Relaxed surfaces of RuOs2O6 (Pbcn)

Miller indices refer to the conventional cell with roughly a = 14.1 Å, b = 5.6 Å, c = 4.7 Å. A slab's termination, or an adsorbate's site, needn't be the most stable one. Unless it was free, the lattice is the bulk crystal's, which may come from another functional.

A (310) slab (72 O, 24 Os and 12 Ru atoms), relaxed in r2SCAN with the first 36 atoms held:
108
Lattice="4.6933 0 0 0 21.9176 0 0 0 24.4381" pbc="T T F"
O 1.985 0.83 10.827
O 0.386 4.464 10.81
O 1.925 8.124 10.818
O 0.361 11.789 10.827
O 1.961 15.423 10.81
O 0.421 19.082 10.818
Os 3.55 0.121 11.771
O 4.332 1.954 11.775
Ru 3.52 3.764 11.792
O 2.733 5.626 11.79
Os 3.49 7.398 11.805
O 4.272 9.271 11.785
Os 3.49 11.08 11.771
O 2.708 12.913 11.775
Ru 3.52 14.723 11.792
O 4.307 16.585 11.79
Os 3.55 18.356 11.805
O 2.768 20.23 11.785
Os 1.203 1.144 12.633
O 1.961 2.915 12.648
Ru 1.173 4.777 12.646
Os 1.144 12.102 12.633
O 0.386 13.874 12.648
Ru 1.173 15.736 12.646
O 0.361 6.587 12.664
Os 1.144 8.42 12.667
O 1.925 10.229 12.653
O 1.985 17.546 12.664
Os 1.203 19.379 12.667
O 0.421 21.188 12.653
O 2.768 0.418 13.62
O 4.307 4.077 13.628
O 2.708 7.711 13.612
O 4.272 11.376 13.62
O 2.733 15.036 13.628
O 4.332 18.67 13.612
O 0.346 0.188 7.248
O 1.95 3.829 7.235
O 0.313 7.445 7.21
O 2.001 11.147 7.248
O 0.397 14.787 7.235
O 2.034 18.403 7.21
O 2.704 8.62 8.128
O 4.336 19.578 8.128
O 2.719 1.328 8.16
O 4.264 4.965 8.183
O 4.321 12.287 8.16
O 2.776 15.924 8.183
Os 3.359 3.148 8.293
Os 3.588 6.832 8.283
Ru 3.414 10.481 8.266
Os 3.681 14.107 8.293
Os 3.452 17.791 8.283
Ru 3.626 21.439 8.266
O 0.331 2.341 8.935
O 0.364 9.617 8.925
O 2.016 13.299 8.935
O 1.982 20.576 8.925
Ru 1.119 0.505 8.991
Os 1.187 4.149 9.037
O 1.955 5.962 8.968
Os 1.118 7.823 8.987
Ru 1.228 11.464 8.991
Os 1.159 15.107 9.037
O 0.392 16.921 8.968
Os 1.229 18.782 8.987
O 2.686 3.368 10.079
O 4.303 7.086 10.076
O 2.715 10.726 10.068
O 4.354 14.327 10.079
O 2.737 18.045 10.076
O 4.325 21.685 10.068
O 0.39 1.455 14.362
O 2.007 5.173 14.359
O 0.369 8.774 14.37
O 1.957 12.414 14.362
O 0.339 16.132 14.359
O 1.978 19.732 14.37
Os 3.506 4.392 15.401
Ru 3.575 8.036 15.447
Os 3.534 15.351 15.401
Ru 3.465 18.995 15.447
Os 3.575 0.718 15.451
O 2.739 2.579 15.47
O 4.363 6.2 15.503
O 2.711 9.883 15.513
Os 3.465 11.676 15.451
O 4.301 13.537 15.47
O 2.677 17.159 15.503
O 4.329 20.842 15.513
Os 1.334 5.393 16.145
Os 1.013 16.352 16.145
Os 1.105 1.709 16.155
Ru 1.068 9.019 16.172
Os 1.242 12.667 16.155
Ru 1.279 19.978 16.172
O 0.429 3.576 16.255
O 1.974 7.213 16.278
O 0.358 10.88 16.31
O 1.917 14.535 16.255
O 0.373 18.172 16.278
O 1.989 21.839 16.31
O 4.381 1.097 17.228
O 2.744 4.713 17.203
O 4.347 8.353 17.19
O 2.659 12.055 17.228
O 4.296 15.671 17.203
O 2.693 19.312 17.19

A (001) slab (72 O, 24 Os and 12 Ru atoms), relaxed in r2SCAN with the first 36 atoms held:
108
Lattice="5.5857 0 0 0 14.1272 0 0 0 27.7776" pbc="T T F"
O 4.85 8.217 11.903
O 2.033 8.265 11.928
O 4.826 12.925 11.928
O 2.057 12.974 11.903
O 4.835 3.509 11.963
O 2.043 3.555 11.963
Ru 0.662 0 12.715
Os 3.462 2.332 12.745
Os 0.669 4.732 12.745
Ru 3.455 7.064 12.715
Os 0.669 9.396 12.686
Os 3.462 11.795 12.686
O 2.057 1.153 13.528
O 4.826 1.202 13.503
O 2.033 5.862 13.503
O 4.85 5.91 13.528
O 2.043 10.572 13.468
O 4.835 10.619 13.468
O 0.735 8.217 14.25
O 3.528 12.974 14.25
O 0.75 3.509 14.31
O 3.543 3.555 14.31
O 3.553 8.265 14.275
O 0.76 12.925 14.275
Os 4.917 9.396 15.033
Os 2.124 11.795 15.033
Ru 4.923 0 15.062
Os 2.124 2.332 15.092
Os 4.917 4.732 15.092
Ru 2.131 7.064 15.062
O 0.76 1.202 15.85
O 3.553 5.862 15.85
O 0.75 10.619 15.814
O 3.543 10.572 15.814
O 3.528 1.153 15.874
O 0.735 5.91 15.874
O 4.805 8.248 7.301
O 1.988 8.338 7.327
O 2.012 12.943 7.301
O 4.781 12.853 7.327
O 4.83 3.465 7.426
O 2.037 3.598 7.426
Ru 3.413 7.215 8.074
Os 0.594 9.244 8.09
Os 3.387 11.947 8.09
Ru 0.62 13.976 8.074
Os 3.437 2.484 8.178
Os 0.645 4.58 8.178
O 4.719 1.135 8.716
O 1.926 5.929 8.716
O 1.952 10.615 8.726
O 4.745 10.576 8.726
O 1.969 1.204 8.754
O 4.762 5.859 8.754
O 0.612 8.069 9.615
O 3.436 8.396 9.609
O 0.643 12.795 9.609
O 3.405 13.122 9.615
O 0.613 3.351 9.676
O 3.405 3.713 9.676
Ru 2.121 7.067 10.34
Os 4.908 9.404 10.333
Os 2.115 11.787 10.333
Ru 4.914 14.124 10.34
Os 2.117 2.316 10.385
Os 4.909 4.747 10.385
O 0.771 1.157 11.141
O 3.563 5.907 11.141
O 0.752 10.609 11.129
O 3.545 10.582 11.129
O 3.551 1.17 11.174
O 0.759 5.894 11.174
O 2.041 3.545 16.649
O 4.834 3.518 16.649
O 2.022 8.221 16.636
O 4.827 8.233 16.604
O 2.034 12.958 16.604
O 4.815 12.97 16.636
Ru 0.672 0.003 17.438
Os 3.471 2.34 17.445
Os 0.678 4.723 17.445
Ru 3.465 7.06 17.438
Os 0.676 9.38 17.392
Os 3.469 11.811 17.392
O 2.18 10.414 18.101
O 4.973 10.776 18.101
O 2.181 1.005 18.163
O 4.943 1.333 18.169
O 2.15 5.731 18.169
O 4.974 6.058 18.163
O 0.824 8.268 19.024
O 3.617 12.923 19.024
O 3.634 3.512 19.052
O 0.841 3.551 19.052
O 3.659 8.199 19.062
O 0.866 12.992 19.062
Os 4.941 9.548 19.6
Os 2.148 11.643 19.6
Ru 4.966 0.151 19.704
Os 2.198 2.18 19.688
Os 4.991 4.883 19.688
Ru 2.173 6.913 19.704
O 3.548 10.529 20.352
O 0.755 10.662 20.352
O 3.573 1.185 20.476
O 0.805 1.274 20.451
O 3.598 5.789 20.451
O 0.78 5.879 20.476

A (210) slab (72 O, 24 Os and 12 Ru atoms), relaxed in r2SCAN with the first 48 atoms held:
108
Lattice="4.6933 0 0 0 18.0105 0 0 0 28.7698" pbc="T T F"
O 1.925 4.055 11.591
O 0.421 13.024 11.62
Ru 3.52 17.6 11.675
O 2.733 1.414 12.045
Os 1.203 14.864 11.975
O 4.332 10.366 12.056
O 0.361 7.645 12.333
O 1.961 16.596 12.344
Os 3.49 3.147 12.414
Ru 1.173 0.411 12.714
O 4.272 4.986 12.768
O 2.768 13.955 12.797
O 1.961 11.209 13.043
O 0.361 2.181 13.093
Os 3.49 6.761 13.116
Os 1.144 3.976 13.463
O 2.708 8.557 13.486
O 4.307 17.539 13.536
O 1.925 5.751 13.811
O 0.421 14.793 13.782
Ru 3.52 10.327 13.865
O 2.708 3.093 14.246
Os 1.144 7.591 14.165
O 4.307 12.152 14.236
O 1.985 0.372 14.523
O 0.386 9.324 14.534
Os 3.55 13.884 14.605
Ru 1.173 11.148 14.904
O 4.272 6.682 14.988
O 2.768 15.724 14.959
O 0.386 3.936 15.234
O 1.985 12.918 15.283
Os 3.55 17.499 15.307
O 4.332 1.284 15.677
O 2.733 10.266 15.726
Os 1.203 14.714 15.654
O 1.925 7.52 15.973
O 0.421 16.489 16.001
Ru 3.52 3.054 16.056
Os 1.203 0.318 16.356
O 2.733 4.879 16.426
O 4.332 13.831 16.437
O 1.961 2.051 16.725
O 0.361 11.109 16.714
Os 3.49 6.611 16.795
Ru 1.173 3.875 17.095
O 4.272 8.451 17.15
O 2.768 17.42 17.178
O 1.902 0.694 7.207
O 2.512 16.014 7.673
O 0.322 4.091 7.916
Os 3.206 17.661 8.063
O 4.217 1.435 8.413
Ru 1.062 15.071 8.433
O 0.27 16.894 8.491
O 2.018 7.739 8.686
Os 3.596 3.281 8.852
O 2.713 5.077 9.047
Os 1.187 0.57 9.066
O 4.319 14.159 9.211
O 1.946 2.333 9.376
O 0.46 11.326 9.389
Ru 3.423 6.872 9.558
Os 1.123 4.139 9.735
O 4.343 8.66 9.79
O 2.653 17.514 9.908
O 0.375 5.909 10.025
O 1.962 14.889 10.138
Os 3.73 10.415 10.259
Ru 1.249 7.704 10.457
O 2.811 12.212 10.53
O 4.3 3.211 10.66
O 0.393 0.492 10.835
O 2.046 9.537 10.753
Os 3.56 14.02 10.881
Os 1.17 11.279 11.226
O 4.333 15.831 11.279
O 2.725 6.773 11.378
O 1.968 14.702 17.392
O 0.36 5.644 17.491
Os 3.523 10.197 17.543
O 4.3 2.972 17.935
Os 1.133 7.455 17.889
O 2.647 11.938 18.017
O 0.393 0.254 18.11
O 1.882 9.263 18.24
Ru 3.445 13.772 18.312
Os 0.963 11.06 18.511
O 2.732 6.586 18.632
O 4.319 15.566 18.745
O 2.041 3.961 18.861
O 0.351 12.815 18.98
Os 3.571 17.336 19.034
Ru 1.27 14.603 19.212
O 2.748 1.132 19.394
O 4.233 10.149 19.381
O 0.375 7.316 19.559
Os 3.506 2.895 19.704
O 1.981 16.399 19.723
Os 1.097 0.184 19.917
O 2.675 13.737 20.083
O 4.423 4.581 20.279
Ru 3.631 6.404 20.337
O 0.477 2.029 20.357
Os 1.487 3.814 20.707
O 4.371 17.385 20.853
O 2.181 5.461 21.097
O 2.791 2.77 21.563

A (110) slab (48 O, 16 Os and 8 Ru atoms), relaxed in r2SCAN with the first 28 atoms held:
72
Lattice="4.6933 0 0 0 15.1914 0 0 0 24.2792" pbc="T T F"
O 1.925 2.987 10.152
O 0.421 10.583 10.152
O 2.708 5.767 10.65
O 4.332 13.363 10.65
O 0.386 0.838 10.991
Os 1.144 4.646 11.022
O 1.961 8.434 10.991
Os 1.203 12.242 11.022
O 4.272 3.539 11.547
Ru 3.52 7.352 11.524
O 2.768 11.134 11.547
Ru 3.52 14.948 11.524
O 0.386 6.199 11.875
O 1.961 13.794 11.875
O 2.733 1.397 12.404
O 4.307 8.993 12.404
O 1.925 4.057 12.732
O 0.421 11.653 12.732
Ru 1.173 0.244 12.756
Ru 1.173 7.839 12.756
Os 3.49 2.95 13.257
O 2.733 6.758 13.288
Os 3.55 10.545 13.257
O 4.307 14.353 13.288
O 0.361 1.829 13.629
O 1.985 9.425 13.629
O 4.272 4.609 14.127
O 2.768 12.204 14.127
O 4.541 6.952 7.228
O 2.499 14.548 7.228
O 1.857 2.047 7.545
O 0.489 9.643 7.545
Ru 1.3 5.838 7.682
Ru 1.047 13.434 7.682
Os 3.186 0.826 8.076
Os 3.854 8.422 8.076
O 2.736 4.749 8.174
O 4.304 12.345 8.174
O 2.103 7.56 8.282
O 0.243 15.156 8.282
O 4.189 2.461 8.901
O 2.851 10.056 8.901
Os 1.162 1.427 9.304
O 0.389 5.188 9.268
Os 1.184 9.023 9.304
O 1.957 12.784 9.268
Os 3.488 4.133 9.73
Os 3.552 11.729 9.73
O 2.639 0.184 9.812
O 4.401 7.78 9.812
Os 1.141 3.463 14.549
O 0.292 7.411 14.467
Os 1.205 11.059 14.549
O 2.055 15.007 14.467
O 2.736 2.407 15.012
Os 3.509 6.168 14.975
O 4.304 10.003 15.012
Os 3.531 13.764 14.975
O 1.842 5.135 15.378
O 0.504 12.731 15.378
O 4.45 0.035 15.997
O 2.59 7.631 15.997
O 0.39 2.847 16.105
O 1.957 10.442 16.105
Os 0.839 6.769 16.203
Os 1.508 14.365 16.203
Ru 3.646 1.758 16.597
Ru 3.394 9.353 16.597
O 4.204 5.549 16.735
O 2.836 13.144 16.735
O 2.194 0.643 17.052
O 0.153 8.239 17.052
